Relaxed crystal structures

HfTa5C5 (C2/m), relaxed in r2SCAN:
{"group": "C2/m", "cell": {"a": 9.957, "b": 4.504, "c": 6.282, "beta": 108.58}, "sites": [["Hf", "2a", 0, 0, 0], ["Ta", "2c", 0, 0, 0.5], ["Ta", "4i", 0.3286, 0, 0.6682], ["Ta", "4i", 0.3301, 0, 0.1634], ["C", "2b", 0, 0.5, 0], ["C", "4i", 0.1679, 0, 0.3379], ["C", "4i", 0.1707, 0, 0.8327]]}

HfTaNb2 (Fm-3m), relaxed in r2SCAN:
{"group": "Fm-3m", "cell": {"a": 6.709}, "sites": [["Hf", "4a", 0, 0, 0], ["Ta", "4b", 0.5, 0.5, 0.5], ["Nb", "8c", 0.25, 0.25, 0.25]]}

Hf (Im-3m), relaxed in r2SCAN:
{"group": "Im-3m", "cell": {"a": 3.539}, "sites": [["Hf", "2a", 0, 0, 0]]}

HfTa3Nb4 (Im-3m), relaxed in r2SCAN:
{"group": "Im-3m", "cell": {"a": 6.661}, "sites": [["Hf", "2a", 0, 0, 0], ["Ta", "6b", 0, 0.5, 0.5], ["Nb", "8c", 0.25, 0.25, 0.25]]}

HfTa2Nb5 (P4/mmm), relaxed in r2SCAN:
{"group": "P4/mmm", "cell": {"a": 3.326, "c": 13.406}, "sites": [["Hf", "1a", 0, 0, 0], ["Nb", "2h", 0.5, 0.5, 0.1378], ["Ta", "2g", 0, 0, 0.2544], ["Nb", "2h", 0.5, 0.5, 0.3785], ["Nb", "1b", 0, 0, 0.5]]}

HfTiTaMo (F-43m), relaxed in r2SCAN:
{"group": "F-43m", "cell": {"a": 6.577}, "sites": [["Hf", "4a", 0, 0, 0], ["Ti", "4b", 0.5, 0.5, 0.5], ["Mo", "4c", 0.25, 0.25, 0.25], ["Ta", "4d", 0.75, 0.75, 0.75]]}

HfTa2MoC4 (R-3m), relaxed in r2SCAN:
{"group": "R-3m", "cell": {"a": 3.169, "c": 30.975}, "sites": [["Hf", "3a", 0, 0, 0], ["Mo", "3b", 0, 0, 0.5], ["Ta", "6c", 0, 0, 0.2474], ["C", "6c", 0, 0, 0.1262], ["C", "6c", 0, 0, 0.378]]}

HfTa2Nb5 (R-3m), relaxed in r2SCAN:
{"group": "R-3m", "cell": {"a": 4.706, "c": 23.114}, "sites": [["Hf", "3a", 0, 0, 0], ["Nb", "6c", 0, 0, 0.1282], ["Ta", "6c", 0, 0, 0.2523], ["Nb", "6c", 0, 0, 0.3789], ["Nb", "3b", 0, 0, 0.5]]}

HfTa2Nb5 (Cmmm), relaxed in r2SCAN:
{"group": "Cmmm", "cell": {"a": 3.326, "b": 4.767, "c": 18.662}, "sites": [["Hf", "2a", 0, 0, 0], ["Nb", "4l", 0, 0.5, 0.1337], ["Ta", "4k", 0, 0, 0.2547], ["Nb", "4l", 0, 0.5, 0.3777], ["Nb", "2d", 0, 0, 0.5]]}

HfTa2Nb5 (P4/mmm), relaxed in r2SCAN:
{"group": "P4/mmm", "cell": {"a": 4.695, "c": 6.714}, "sites": [["Hf", "1a", 0, 0, 0], ["Ta", "1c", 0.5, 0.5, 0], ["Ta", "1b", 0, 0, 0.5], ["Nb", "1d", 0.5, 0.5, 0.5], ["Nb", "4i", 0, 0.5, 0.2598]]}

HfTa2Nb5 (P4/mmm), no spin, relaxed in r2SCAN:
{"group": "P4/mmm", "cell": {"a": 3.319, "c": 13.459}, "sites": [["Hf", "1a", 0, 0, 0], ["Ta", "2h", 0.5, 0.5, 0.1393], ["Nb", "2g", 0, 0, 0.2552], ["Nb", "2h", 0.5, 0.5, 0.3775], ["Nb", "1b", 0, 0, 0.5]]}

HfTa2Nb4 (I4/mmm), relaxed in r2SCAN:
{"group": "I4/mmm", "cell": {"a": 3.326, "c": 23.574}, "sites": [["Hf", "2a", 0, 0, 0], ["Ta", "4e", 0, 0, 0.145], ["Nb", "4e", 0, 0, 0.2849], ["Nb", "4e", 0, 0, 0.4214]]}

HfTa2Nb5 (R3m), relaxed in r2SCAN:
{"group": "R3m", "cell": {"a": 4.702, "c": 23.154}, "sites": [["Hf", "3a", 0, 0, 0], ["Ta", "3a", 0, 0, 0.1275], ["Ta", "3a", 0, 0, 0.7464], ["Nb", "3a", 0, 0, 0.2517], ["Nb", "3a", 0, 0, 0.3792], ["Nb", "3a", 0, 0, 0.4984], ["Nb", "3a", 0, 0, 0.6198], ["Nb", "3a", 0, 0, 0.8704]]}
